Relaxed structures: P63/mmc MoSe2(0001) on Pmc21 ScAlN2(100) [wurtzite (11-20)]

6 cells of MoSe2(0001) on 2 of ScAlN2(100), with [1-100] along [010]; the film is strained by +3.2% and −0.6% in the plane and −0.3% along its normal. The learned potential PET-MAD placed the film on the substrate, for up to three pairs of terminations. DFT then relaxed up to 6 Å on each side of the interface, with the rest of the substrate held and the rest of the film rigid, and the same atoms of each slab alone.

The interface (24 Al, 24 Mo, 48 N, 24 Sc and 48 Se atoms), relaxed in r2SCAN+rVV10:
168
Lattice="0 5.9155 0 -9.8678 0 0 0 0 57.6" pbc="T T F"
N -7.95 2.082 6.721
N -3.016 2.082 6.721
N -5.483 3.836 6.721
N -0.549 3.836 6.721
Al -9.702 2.229 7.029
Al -4.768 2.229 7.029
Al -7.235 3.689 7.029
Al -2.301 3.689 7.029
Sc -7.413 1.004 8.338
Sc -2.479 1.004 8.338
Sc -4.945 4.914 8.339
Sc -0.011 4.914 8.339
N -5.269 1.103 8.424
N -0.335 1.103 8.424
N -7.736 4.816 8.424
N -2.802 4.816 8.424
N -7.897 2.114 10.027
N -2.963 2.114 10.027
N -5.431 3.802 10.027
N -0.497 3.802 10.027
Al -9.78 2.025 10.079
Al -4.846 2.025 10.079
Al -7.314 3.891 10.078
Al -2.38 3.891 10.078
Sc -7.404 1.038 11.706
Sc -2.47 1.038 11.706
N -5.242 1.085 11.706
N -0.308 1.085 11.706
N -7.709 4.83 11.706
N -2.775 4.83 11.706
Sc -4.937 4.878 11.706
Sc -0.003 4.878 11.706
Al -9.776 2.013 13.367
Al -4.842 2.013 13.367
N -7.898 2.132 13.367
N -2.964 2.132 13.367
N -5.431 3.784 13.367
N -0.497 3.784 13.367
Al -7.309 3.903 13.367
Al -2.375 3.903 13.367
Sc -7.404 1.038 15.028
Sc -2.47 1.038 15.028
N -5.242 1.085 15.028
N -0.308 1.085 15.028
N -7.709 4.83 15.028
N -2.775 4.83 15.028
Sc -4.937 4.878 15.028
Sc -0.003 4.878 15.028
Al -9.776 2.013 16.689
Al -4.842 2.013 16.689
N -7.898 2.132 16.689
N -2.964 2.132 16.689
N -5.431 3.784 16.689
N -0.497 3.784 16.689
Al -7.309 3.903 16.689
Al -2.375 3.903 16.689
Sc -7.404 1.038 18.349
Sc -2.47 1.038 18.349
N -5.242 1.085 18.349
N -0.308 1.085 18.349
N -7.709 4.83 18.349
N -2.775 4.83 18.349
Sc -4.937 4.878 18.349
Sc -0.003 4.878 18.349
Al -9.776 2.013 20.01
Al -4.842 2.013 20.01
N -7.898 2.132 20.01
N -2.964 2.132 20.01
N -5.431 3.784 20.01
N -0.497 3.784 20.01
Al -7.309 3.903 20.01
Al -2.375 3.903 20.01
N -5.274 1.076 21.63
N -0.304 1.078 21.646
N -2.795 4.827 21.646
Sc -7.435 1.034 21.693
Sc -2.47 1.027 21.674
N -7.717 4.82 21.657
Sc -4.965 4.874 21.697
Sc -0.008 4.87 21.69
Al -9.807 1.977 23.333
Al -4.871 1.974 23.289
N -2.992 2.121 23.338
Al -7.35 3.911 23.341
Al -2.398 3.9 23.299
N -7.915 2.11 23.408
N -5.459 3.762 23.387
N -0.511 3.773 23.37
N -5.282 0.902 24.798
N -0.475 0.943 24.815
N -2.846 4.909 24.836
N -7.839 4.961 24.843
Sc -7.37 0.991 25.031
Sc -2.546 0.995 24.987
Sc -4.911 4.831 25.026
Sc -0.082 4.889 25.022
Se -9.192 0.882 27.92
Se -5.987 0.887 27.942
Se -2.658 0.893 27.911
Se -7.583 3.834 27.933
Se -4.338 3.847 27.903
Se -0.974 3.846 27.888
Mo -2.652 2.865 29.522
Mo -4.314 5.807 29.549
Mo -0.995 5.807 29.538
Mo -9.221 2.835 29.576
Mo -5.956 2.838 29.589
Mo -7.593 5.782 29.607
Se -9.248 0.877 31.22
Se -5.935 0.874 31.229
Se -2.651 0.902 31.168
Se -7.593 3.822 31.241
Se -4.284 3.85 31.191
Se -1.018 3.851 31.182
Se -9.229 2.805 34.429
Se -5.94 2.805 34.429
Se -2.65 2.805 34.429
Se -7.584 5.763 34.429
Se -4.295 5.763 34.429
Se -1.006 5.763 34.429
Mo -9.229 0.846 36.075
Mo -5.94 0.846 36.075
Mo -2.65 0.846 36.075
Mo -7.584 3.804 36.075
Mo -4.295 3.804 36.075
Mo -1.006 3.804 36.075
Se -9.229 2.805 37.722
Se -5.94 2.805 37.722
Se -2.65 2.805 37.722
Se -7.584 5.762 37.722
Se -4.295 5.762 37.722
Se -1.006 5.762 37.722
Se -9.231 0.85 40.971
Se -5.942 0.85 40.971
Se -2.652 0.85 40.971
Se -7.586 3.808 40.971
Se -4.297 3.808 40.971
Se -1.008 3.808 40.971
Mo -9.231 2.809 42.618
Mo -5.942 2.809 42.618
Mo -2.653 2.809 42.618
Mo -7.587 5.767 42.618
Mo -4.297 5.767 42.618
Mo -1.008 5.767 42.618
Se -9.231 0.85 44.265
Se -5.942 0.85 44.265
Se -2.652 0.85 44.265
Se -7.586 3.807 44.265
Se -4.297 3.807 44.265
Se -1.008 3.807 44.265
Se -9.229 2.776 47.523
Se -5.939 2.776 47.523
Se -2.65 2.776 47.523
Se -7.584 5.734 47.523
Se -4.295 5.734 47.523
Se -1.005 5.734 47.523
Mo -9.228 0.819 49.159
Mo -5.939 0.819 49.159
Mo -2.649 0.819 49.159
Mo -7.583 3.777 49.159
Mo -4.294 3.777 49.159
Mo -1.005 3.777 49.159
Se -9.226 2.777 50.8
Se -5.937 2.777 50.8
Se -2.648 2.777 50.8
Se -7.582 5.735 50.8
Se -4.292 5.735 50.8
Se -1.003 5.735 50.8

The strained slab of P63/mmc MoSe2(0001) alone (24 Mo and 48 Se atoms), relaxed in r2SCAN+rVV10:
72
Lattice="0 5.9155 0 -9.8678 0 0 0 0 36" pbc="T T F"
Se -9.211 0.861 6.554
Se -5.922 0.861 6.555
Se -2.633 0.861 6.554
Se -7.567 3.819 6.554
Se -4.277 3.819 6.554
Se -0.988 3.819 6.554
Mo -9.211 2.821 8.195
Mo -5.922 2.821 8.195
Mo -2.633 2.821 8.195
Mo -7.567 5.779 8.195
Mo -4.277 5.779 8.195
Mo -0.988 5.779 8.195
Se -9.211 0.861 9.838
Se -5.922 0.861 9.838
Se -2.633 0.861 9.838
Se -7.567 3.819 9.838
Se -4.277 3.819 9.838
Se -0.988 3.819 9.838
Se -9.212 2.778 13.088
Se -5.923 2.778 13.088
Se -2.634 2.778 13.088
Se -7.568 5.736 13.088
Se -4.278 5.736 13.088
Se -0.989 5.736 13.088
Mo -9.212 0.819 14.734
Mo -5.923 0.819 14.734
Mo -2.634 0.819 14.734
Mo -7.568 3.777 14.734
Mo -4.278 3.777 14.734
Mo -0.989 3.777 14.734
Se -9.212 2.778 16.381
Se -5.923 2.778 16.381
Se -2.634 2.778 16.381
Se -7.568 5.736 16.381
Se -4.279 5.736 16.381
Se -0.989 5.736 16.381
Se -9.215 0.823 19.629
Se -5.925 0.823 19.629
Se -2.636 0.823 19.629
Se -7.57 3.781 19.629
Se -4.281 3.781 19.629
Se -0.992 3.781 19.629
Mo -9.215 2.782 21.276
Mo -5.926 2.782 21.276
Mo -2.636 2.782 21.276
Mo -7.57 5.74 21.276
Mo -4.281 5.74 21.276
Mo -0.992 5.74 21.276
Se -9.215 0.823 22.923
Se -5.925 0.823 22.923
Se -2.636 0.823 22.923
Se -7.57 3.78 22.923
Se -4.281 3.78 22.923
Se -0.992 3.78 22.923
Se -9.212 2.749 26.182
Se -5.923 2.749 26.182
Se -2.634 2.749 26.182
Se -7.567 5.707 26.182
Se -4.278 5.707 26.182
Se -0.989 5.707 26.182
Mo -9.211 0.792 27.817
Mo -5.922 0.792 27.817
Mo -2.633 0.792 27.817
Mo -7.567 3.75 27.817
Mo -4.277 3.75 27.817
Mo -0.988 3.75 27.817
Se -9.21 2.75 29.459
Se -5.92 2.75 29.459
Se -2.631 2.75 29.459
Se -7.565 5.708 29.459
Se -4.276 5.708 29.459
Se -0.987 5.708 29.459

The interface (24 Al, 24 Mo, 48 N, 24 Sc and 48 Se atoms), relaxed in r2SCAN+rVV10:
168
Lattice="0 5.9155 0 -9.8678 0 0 0 0 57.6" pbc="T T F"
Sc -7.434 1.011 6.817
Sc -2.5 1.011 6.817
Sc -4.967 4.91 6.818
Sc -0.033 4.91 6.818
N -5.326 0.983 6.952
N -0.392 0.983 6.952
N -7.79 4.938 6.952
N -2.856 4.938 6.952
Al -9.816 1.985 8.497
Al -4.882 1.985 8.497
N -7.916 2.125 8.454
N -2.982 2.125 8.454
N -5.446 3.794 8.455
N -0.512 3.794 8.455
Al -7.347 3.933 8.496
Al -2.413 3.933 8.496
Sc -7.414 1.039 10.157
Sc -2.48 1.039 10.157
N -5.247 1.086 10.183
N -0.313 1.086 10.183
N -7.714 4.832 10.184
N -2.78 4.832 10.184
Sc -4.944 4.878 10.159
Sc -0.01 4.878 10.159
Al -9.776 2.013 11.821
Al -4.842 2.013 11.821
N -7.898 2.132 11.821
N -2.964 2.132 11.821
N -5.431 3.784 11.821
N -0.497 3.784 11.821
Al -7.309 3.903 11.821
Al -2.375 3.903 11.821
Sc -7.404 1.038 13.482
Sc -2.47 1.038 13.482
N -5.242 1.085 13.482
N -0.308 1.085 13.482
N -7.709 4.83 13.482
N -2.775 4.83 13.482
Sc -4.937 4.878 13.482
Sc -0.003 4.878 13.482
Al -9.776 2.013 15.143
Al -4.842 2.013 15.143
N -7.898 2.132 15.143
N -2.964 2.132 15.143
N -5.431 3.784 15.143
N -0.497 3.784 15.143
Al -7.309 3.903 15.143
Al -2.375 3.903 15.143
Sc -7.404 1.038 16.804
Sc -2.47 1.038 16.804
N -5.242 1.085 16.804
N -0.308 1.085 16.804
N -7.709 4.83 16.804
N -2.775 4.83 16.804
Sc -4.937 4.878 16.804
Sc -0.003 4.878 16.804
Al -9.776 2.013 18.465
Al -4.842 2.013 18.465
N -7.898 2.132 18.465
N -2.964 2.132 18.465
N -5.431 3.784 18.465
N -0.497 3.784 18.465
Al -7.309 3.903 18.465
Al -2.375 3.903 18.465
Sc -7.404 1.038 20.126
Sc -2.47 1.038 20.126
N -5.242 1.085 20.126
N -0.308 1.085 20.126
N -7.709 4.83 20.126
N -2.775 4.83 20.126
Sc -4.937 4.878 20.126
Sc -0.003 4.878 20.126
Al -9.771 2.026 21.755
Al -4.84 2.026 21.765
N -7.887 2.114 21.792
N -2.957 2.114 21.793
N -5.425 3.801 21.789
N -0.486 3.801 21.794
Al -7.308 3.892 21.758
Al -2.371 3.888 21.764
N -5.264 1.094 23.418
N -0.331 1.097 23.399
N -7.735 4.825 23.406
N -2.793 4.819 23.412
Sc -7.41 1.005 23.484
Sc -2.477 1.007 23.486
Sc -4.928 4.909 23.474
Sc -0.025 4.913 23.489
Al -9.726 2.215 24.815
Al -7.213 3.722 24.815
Al -4.763 2.163 24.877
Al -2.345 3.732 24.883
N -7.956 2.12 25.074
N -2.99 2.073 25.105
N -5.443 3.808 25.07
N -0.569 3.829 25.091
Se -4.785 1.419 27.841
Se -3.065 4.387 27.813
Se -1.375 1.42 27.861
Se -9.619 4.407 27.928
Se -6.445 4.403 27.911
Se -8.035 1.419 27.962
Mo -3.082 0.442 29.455
Mo -4.739 3.395 29.465
Mo -1.43 3.389 29.495
Mo -9.662 0.424 29.59
Mo -6.385 0.428 29.561
Mo -8.026 3.38 29.59
Se -4.702 1.449 31.125
Se -3.094 4.404 31.098
Se -8.014 1.414 31.232
Se -1.48 1.44 31.151
Se -9.693 4.366 31.208
Se -6.343 4.374 31.182
Se -9.668 0.421 34.367
Se -6.379 0.421 34.367
Se -3.09 0.421 34.367
Se -8.024 3.378 34.367
Se -4.734 3.378 34.367
Se -1.445 3.378 34.367
Mo -8.024 1.42 36.013
Mo -4.734 1.42 36.013
Mo -1.445 1.42 36.013
Mo -9.668 4.378 36.013
Mo -6.379 4.378 36.013
Mo -3.09 4.378 36.013
Se -9.668 0.42 37.66
Se -6.379 0.42 37.66
Se -3.09 0.42 37.66
Se -8.024 3.378 37.66
Se -4.734 3.378 37.66
Se -1.445 3.378 37.66
Se -8.026 1.423 40.909
Se -4.737 1.423 40.909
Se -1.447 1.423 40.909
Se -9.67 4.381 40.909
Se -6.381 4.381 40.909
Se -3.092 4.381 40.909
Mo -9.671 0.425 42.555
Mo -6.381 0.425 42.555
Mo -3.092 0.425 42.555
Mo -8.026 3.382 42.555
Mo -4.737 3.382 42.555
Mo -1.447 3.382 42.555
Se -8.026 1.423 44.202
Se -4.737 1.423 44.202
Se -1.447 1.423 44.202
Se -9.671 4.381 44.202
Se -6.381 4.381 44.202
Se -3.092 4.381 44.202
Se -9.668 0.392 47.461
Se -6.379 0.392 47.461
Se -3.089 0.392 47.461
Se -8.023 3.35 47.461
Se -4.734 3.35 47.461
Se -1.445 3.35 47.461
Mo -8.023 1.392 49.096
Mo -4.733 1.392 49.096
Mo -1.444 1.392 49.096
Mo -9.667 4.35 49.096
Mo -6.378 4.35 49.096
Mo -3.089 4.35 49.096
Se -9.666 0.393 50.738
Se -6.376 0.393 50.738
Se -3.087 0.393 50.738
Se -8.021 3.35 50.738
Se -4.732 3.35 50.738
Se -1.442 3.35 50.738
